Relaxed structures from a DFT study of the aqueous equilibrium [FeCl(H2O)5]²⁺ ⇌ [FeCl(OH)(H2O)4]⁺ + H⁺

They can include metastable forms and fragments. Learned potentials proposed many of the starting structures.

A dissolved species (1 Cl, 1 Fe, 10 H and 5 O atoms, charge +2, sextet), relaxed in B3LYP-D4 in a continuum of water:
17
pbc="F F F"
Fe 0.178 0.413 -0.343
Cl 1.188 1.935 -1.617
O 1.172 0.975 1.373
O 1.557 -1.118 -0.667
O -0.977 -0.368 -1.865
O -1.438 1.616 0.186
O -0.811 -1.023 0.876
H -1.368 -0.69 1.601
H 2.064 1.363 1.336
H 2.148 -1.329 0.078
H -2.323 1.248 0.02
H -1.393 -1.233 -1.7
H 1.192 -1.965 -0.978
H 1.158 0.36 2.127
H -0.632 -0.389 -2.775
H -0.273 -1.742 1.248
H -1.444 1.948 1.102

A dissolved species (1 Cl, 1 Fe, 10 H and 5 O atoms, charge +2, sextet), relaxed in B3LYP-D4 in a continuum of water:
17
pbc="F F F"
Fe 0.2 0.37 -0.269
Cl 1.33 1.814 -1.531
O 1.129 0.971 1.482
O 1.536 -1.204 -0.542
O -1.026 -0.302 -1.803
O -1.379 1.625 0.24
O -0.798 -1.08 0.911
H -1.442 -0.751 1.562
H 2.034 1.326 1.459
H 1.151 -2.065 -0.785
H -2.271 1.329 -0.013
H -1.483 -1.148 -1.65
H 2.302 -1.07 -1.127
H 1.085 0.358 2.237
H -0.681 -0.332 -2.713
H -0.258 -1.746 1.371
H -1.43 1.906 1.17

A dissolved species (1 Cl, 1 Fe, 10 H and 5 O atoms, charge +2, sextet), relaxed in B3LYP-D4 in a continuum of water:
17
pbc="F F F"
Fe 0.061 -0.432 0.252
Cl 0.586 -2.367 1.216
O -0.328 1.4 -0.738
O 0.76 0.761 1.799
O -0.919 -1.336 -1.339
O -1.814 -0.181 1.118
O 1.852 -0.28 -0.797
H 0.012 1.52 -1.642
H -1.253 1.7 -0.752
H 1.49 0.446 2.36
H 0.964 1.685 1.569
H -1.063 -0.794 -2.135
H -0.646 -2.218 -1.644
H -1.947 0.619 1.656
H -2.582 -0.25 0.524
H 2.246 0.607 -0.879
H 2.581 -0.882 -0.567

A dissolved species (1 Cl, 1 Fe, 10 H and 5 O atoms, charge +2, sextet), relaxed in B3LYP-D4 in a continuum of water:
17
pbc="F F F"
Fe -0.012 -0.56 -0.067
Cl 0.302 -2.756 -0.278
O 1.061 -0.44 1.694
O -1.798 -0.715 0.993
O 1.669 0.026 -1.152
O -1.131 -0.348 -1.787
O -0.343 1.53 0.178
H 1.794 -1.055 1.871
H 1.357 0.443 1.978
H -1.725 -0.65 1.962
H -2.51 -0.105 0.73
H 1.509 0.663 -1.871
H 2.411 0.381 -0.631
H -1.276 0.558 -2.112
H -0.952 -0.904 -2.566
H -0.783 1.817 0.996
H 0.426 2.114 0.061

A dissolved species (1 Cl, 1 Fe, 10 H and 5 O atoms, charge +2, sextet), relaxed in B3LYP-D4 in a continuum of water:
17
pbc="F F F"
Fe -0.495 -0.243 -0.096
Cl -2.396 -1.133 -0.843
O -0.509 1.416 -1.361
O 1.334 0.572 0.62
O 0.666 -1.282 -1.454
O -1.376 0.909 1.369
O -0.132 -1.699 1.349
H 0.3 -1.528 -2.322
H 0.161 1.417 -2.068
H -2.275 1.264 1.252
H 0.121 -1.378 2.232
H 1.804 1.189 0.033
H 1.574 -0.968 -1.608
H 0.515 -2.386 1.11
H -0.454 2.288 -0.93
H -0.839 1.617 1.767
H 2 -0.055 0.951

A dissolved species (1 Cl, 1 Fe, 10 H and 5 O atoms, charge +2, sextet), relaxed in B3LYP-D4 in a continuum of water:
17
pbc="F F F"
Fe -0.032 0.018 -0.5
Cl -0.056 0.368 -2.697
O 1.816 -0.926 -0.473
O -0.838 -1.901 -0.527
O -1.961 0.726 -0.222
O 0.036 -0.224 1.605
O 0.805 1.864 -0.027
H 2.487 -0.698 -1.14
H 2.273 -0.952 0.386
H -1.732 -2.004 -0.153
H -0.292 -2.611 -0.145
H -2.204 0.98 0.686
H -2.31 1.419 -0.809
H -0.089 0.559 2.168
H -0.523 -0.925 1.982
H 1.534 1.861 0.62
H 1.087 2.446 -0.754

A dissolved species with 12 outer waters (1 Cl, 1 Fe, 34 H and 17 O atoms, charge +2, sextet), relaxed in B3LYP-D4 in a continuum of water:
53
pbc="F F F"
Fe -0.263 -0.826 0.572
Cl 0.261 -2.802 1.609
O -0.588 1.06 -0.414
O 0.44 0.323 2.13
O -1.174 -1.666 -1.043
O -2.117 -0.675 1.408
O 1.567 -0.845 -0.387
H -0.717 1.787 0.251
H -1.338 1.121 -1.067
H 1.422 0.297 2.349
H 0.147 1.268 2.114
H -1.043 -1.328 -1.973
H -1.235 -2.661 -1.082
H -2.204 -0.277 2.323
H -2.844 -0.282 0.839
H 1.835 -0.013 -0.851
H 2.368 -1.205 0.087
O -0.672 2.751 1.66
H -1.549 2.909 2.086
H -0.217 3.606 1.632
O 6.082 -1.384 -0.379
H 6.521 -0.556 -0.127
H 5.987 -1.325 -1.344
O -2.532 1.121 -2.259
H -2.669 1.947 -2.746
H -2.087 0.494 -2.881
O 3.717 -1.735 0.908
H 4.581 -1.62 0.433
H 3.688 -2.659 1.201
O 1.34 0.382 -4.215
H 2.031 -0.279 -4.369
H 1.589 0.822 -3.368
O -4.036 0.383 -0.085
H -4.721 -0.264 -0.31
H -3.605 0.618 -0.94
O 2.99 0.15 2.755
H 3.489 0.961 2.574
H 3.349 -0.523 2.125
O -3.132 2.921 2.841
H -3.34 3.65 3.447
H -3.875 2.888 2.216
O -1.015 -0.721 -3.528
H -0.139 -0.355 -3.832
H -1.323 -1.32 -4.225
O 1.78 1.479 -1.737
H 0.898 1.604 -1.316
H 2.318 2.246 -1.487
O -2.462 0.408 3.806
H -2.719 1.329 3.567
H -1.612 0.498 4.266
O -1.369 -4.324 -1.066
H -0.835 -4.644 -0.321
H -0.97 -4.735 -1.85

A dissolved species (1 Cl, 1 Fe, 9 H and 5 O atoms, charge +1, sextet), relaxed in B3LYP-D4 in a continuum of water:
16
pbc="F F F"
Fe 0.463 0.218 -0.443
Cl 1.6 -0.673 -2.215
O -1.133 1.007 -1.603
O 1.574 -0.758 1.092
O 1.348 1.829 -0.248
O -0.782 -1.566 -0.391
O -0.852 0.726 1.243
H -1.411 1.909 -1.366
H -1.944 0.47 -1.617
H 1.588 -1.73 1.061
H 2.502 -0.476 1.164
H 1.063 2.409 0.477
H -1.156 -1.815 0.47
H -0.405 -2.379 -0.764
H -1.802 0.595 1.083
H -0.653 0.233 2.057

A dissolved species (1 Cl, 1 Fe, 7 H and 4 O atoms, charge +1, sextet), relaxed in B3LYP-D4 in a continuum of water:
13
pbc="F F F"
Fe 0.012 0.01 -0.337
Cl 1.344 -0.945 -1.852
O 0.354 -0.373 1.665
O -1.304 1.087 -0.983
O 1.293 1.639 0.111
O -1.294 -1.639 -0.084
H -1.407 1.236 -1.938
H 2.23 1.45 0.29
H -1.94 -1.756 -0.802
H 0.627 0.359 2.245
H -0.293 -0.903 2.162
H -0.902 -2.515 0.074
H 1.281 2.35 -0.552

A dissolved species (1 Cl, 1 Fe, 9 H and 5 O atoms, charge +1, sextet), relaxed in B3LYP-D4 in a continuum of water:
16
pbc="F F F"
Fe -0.32 0.511 -0.117
Cl -2.405 1.359 0.282
O -0.94 -0.559 -1.859
O 1.52 -0.653 -0.296
O 0.515 1.85 -1.078
O -0.863 -1.297 0.986
O 0.448 1.139 1.772
H -0.236 -0.675 -2.52
H -1.287 -1.451 -1.686
H 2.261 -0.117 -0.626
H 1.841 -1.06 0.527
H -0.011 2.618 -1.351
H -1.815 -1.449 1.111
H -0.504 -2.135 0.65
H 1.364 1.465 1.744
H 0.431 0.454 2.462

A dissolved species (1 Cl, 1 Fe, 9 H and 5 O atoms, charge +1, sextet), relaxed in B3LYP-D4 in a continuum of water:
16
pbc="F F F"
Fe -0.606 -0.044 -0.037
Cl -2.491 0.557 1.112
O 0.607 0.912 1.505
O -0.444 1.849 -1.01
O -1.282 -0.936 -1.507
O -0.286 -1.828 1.091
O 1.404 -0.41 -0.811
H 0.188 1.012 2.376
H 1.481 0.522 1.676
H 0.137 2.486 -0.561
H -0.133 1.807 -1.93
H -2.242 -1.059 -1.571
H 0.456 -1.793 1.718
H -0.139 -2.623 0.55
H 1.961 0.38 -0.914
H 1.388 -0.832 -1.687

A dissolved species (1 Cl, 1 Fe, 7 H and 4 O atoms, charge +1, sextet), relaxed in B3LYP-D4 in a continuum of water:
13
pbc="F F F"
Fe 0.019 -0.305 -0.523
Cl -0.887 -2.004 -1.644
O 1.387 0.375 -1.525
O -1.168 -0.207 1.199
O 1.363 -1.295 0.755
O -1.216 1.304 -1.046
H -1.088 -0.917 1.859
H 1.941 1.097 -1.185
H 2.305 -1.142 0.568
H -1.953 1.594 -0.482
H -1.175 0.63 1.696
H 1.257 -1.235 1.72
H -0.785 2.104 -1.392

A dissolved species (1 Cl, 1 Fe, 9 H and 5 O atoms, charge +1, sextet), relaxed in B3LYP-D4 in a continuum of water:
16
pbc="F F F"
Fe 0.569 -0.046 0.44
Cl 1.919 -1.343 1.748
O 1.722 -0.256 -1.332
O 1.21 1.639 0.852
O -0.41 -1.837 -0.295
O -1.047 0.045 1.825
O -0.93 0.779 -0.956
H -0.546 1.303 -1.679
H 0.77 2.404 0.448
H -0.488 -2.593 0.31
H 1.961 0.577 -1.773
H -1.845 -0.457 1.586
H -1.295 -1.694 -0.669
H -1.348 0.943 2.043
H -1.581 1.362 -0.53
H 1.34 -0.827 -2.02

A dissolved species (1 Cl, 1 Fe, 7 H and 4 O atoms, charge +1, sextet), relaxed in B3LYP-D4 in a continuum of water:
13
pbc="F F F"
Fe -0.129 -0.607 0.016
Cl -0.751 -2.186 1.469
O 0.129 -1.176 -1.692
O -2.122 0.021 -0.345
O 0.107 1.323 0.691
O 1.921 -0.773 0.535
H -2.239 0.594 -1.123
H 2.544 -0.356 -0.085
H 0.999 1.71 0.718
H 0.448 -0.557 -2.371
H 2.186 -0.473 1.422
H -2.593 0.462 0.384
H -0.5 2.018 0.381

A dissolved species (1 Cl, 1 Fe, 9 H and 5 O atoms, charge +1, sextet), relaxed in B3LYP-D4 in a continuum of water:
16
pbc="F F F"
Fe 0.028 -0.255 -0.702
Cl -1.224 -1.468 -2.18
O 0.753 -1.934 0.386
O 1.589 -0.041 -1.67
O 0.886 0.903 0.962
O -1.654 -0.304 0.677
O -0.784 1.631 -1.255
H -0.14 2.355 -1.337
H 0.34 1.647 1.267
H -2.27 -1.05 0.592
H 0.315 -2.121 1.234
H 2.314 0.445 -1.244
H -1.497 1.965 -0.684
H 1.086 0.383 1.758
H -1.45 -0.228 1.624
H 1.708 -1.927 0.571

A dissolved species (1 Cl, 1 Fe, 9 H and 5 O atoms, charge +1, sextet), relaxed in B3LYP-D4 in a continuum of water:
16
pbc="F F F"
Fe 0.528 0.53 0.02
Cl 2.364 1.116 1.249
O -1.311 -0.305 -0.848
O 0.123 -1.041 1.475
O 1.502 -0.998 -1.096
O -0.851 1.64 1.2
O 0.615 1.776 -1.342
H -1.195 -1.163 -1.29
H -2.043 -0.431 -0.221
H 0.884 -1.375 1.978
H -0.356 -1.824 1.157
H 1.329 -0.988 -2.052
H 1.341 -1.91 -0.801
H -1.55 2.096 0.7
H -1.304 1.131 1.894
H -0.077 1.745 -2.023

A dissolved species with 12 outer waters (1 Cl, 1 Fe, 33 H and 17 O atoms, charge +1, sextet), relaxed in B3LYP-D4 in a continuum of water:
52
pbc="F F F"
Fe -1.051 0.446 -0.324
Cl -3.024 1.069 0.736
O 0.073 0.8 1.408
O -0.546 2.433 -0.788
O -1.655 0.11 -2.089
O -1.285 -1.537 0.311
O 0.966 -0.139 -0.975
H -0.385 0.833 2.28
H 0.814 0.157 1.531
H 0.15 2.87 -0.235
H -0.338 2.551 -1.746
H -2.576 -0.244 -2.16
H -0.966 -1.747 1.223
H -0.965 -2.248 -0.303
H 1.657 0.572 -0.931
H 0.971 -0.52 -1.879
O 4.178 0.423 1.518
H 3.837 0.933 0.745
H 5.01 0.029 1.217
O -0.718 0.59 3.98
H -0.646 -0.377 3.808
H -1.639 0.745 4.239
O -0.566 2.183 -3.493
H -1.031 1.375 -3.162
H 0.235 1.85 -3.926
O 2.863 1.742 -0.519
H 2.385 2.468 -0.045
H 3.339 2.167 -1.248
O 1.02 2.94 3.538
H 0.496 2.141 3.746
H 1.872 2.797 3.979
O -0.629 -3.369 -1.544
H -0.245 -2.814 -2.267
H -0.006 -4.094 -1.388
O 1.975 -1.185 1.509
H 1.792 -1.221 0.551
H 2.834 -0.697 1.585
O -3.351 -3.644 -1.995
H -2.381 -3.627 -1.821
H -3.733 -4.118 -1.241
O 0.157 -1.429 -3.253
H -0.618 -0.855 -2.992
H 0.242 -1.372 -4.216
O -0.292 -1.938 2.861
H 0.634 -1.808 2.553
H -0.319 -2.818 3.267
O 1.333 3.54 0.852
H 1.219 3.313 1.809
H 1.522 4.49 0.818
O -4.164 -1.023 -2.162
H -3.916 -1.976 -2.06
H -4.53 -0.766 -1.302
